Relaxed surfaces of AsRh2 (Fm-3m)

Miller indices refer to the conventional cell with roughly a = 5.7 Å. A slab's termination, or an adsorbate's site, needn't be the most stable one. Unless it was free, the lattice is the bulk crystal's, which may come from another functional.

A (111) slab with S added as an adsorbate (As9Rh18S), relaxed in RPBE with the first 15 atoms held:
28
Lattice="0 7.0693 0 -6.1222 3.5347 0 0 0 22.6713" pbc="T T F"
Rh -2.041 1.178 6.04
Rh -4.081 4.713 6.04
Rh 0 4.713 6.04
As 0 0 6.747
As -2.041 3.535 6.747
As -4.081 7.069 6.747
Rh -4.081 2.356 7.614
Rh 0 2.356 7.614
Rh -2.041 5.891 7.614
Rh 0 0 9.255
Rh -2.041 3.535 9.255
Rh -4.081 7.069 9.255
As -4.081 2.356 10.086
As 0 2.356 10.086
As -2.041 5.891 10.086
Rh -2.025 1.169 10.922
Rh -4.082 4.731 10.922
Rh -0.015 4.704 10.922
Rh -4.081 2.356 12.504
Rh 0 2.356 12.622
Rh -2.041 5.891 12.622
As -1.962 1.133 13.401
As -0.079 4.667 13.401
As -4.081 4.804 13.401
Rh -5.942 3.431 14.249
Rh -2.221 3.431 14.249
Rh -4.082 7.277 14.249
S -4.082 2.357 15.414

A (111) slab with S added as an adsorbate (As9Rh18S), relaxed in RPBE with the first 15 atoms held:
28
Lattice="0 7.0693 0 -6.1222 3.5347 0 0 0 22.6713" pbc="T T F"
Rh -2.041 1.178 6.04
Rh -4.081 4.713 6.04
Rh 0 4.713 6.04
As 0 0 6.747
As -2.041 3.535 6.747
As -4.081 7.069 6.747
Rh -4.081 2.356 7.614
Rh 0 2.356 7.614
Rh -2.041 5.891 7.614
Rh 0 0 9.255
Rh -2.041 3.535 9.255
Rh -4.081 7.069 9.255
As -4.081 2.356 10.086
As 0 2.356 10.086
As -2.041 5.891 10.086
Rh -4.081 4.713 10.837
Rh -2.041 1.178 10.945
Rh 0 4.713 10.945
Rh -0.086 2.406 12.626
Rh -1.955 5.941 12.626
Rh -4.081 9.326 12.626
As -4.082 4.713 13.164
As -2.041 1.178 13.522
As 0 4.713 13.522
Rh -5.962 3.627 14.294
Rh -2.201 3.627 14.294
Rh -4.081 6.884 14.294
S -4.081 4.713 15.613
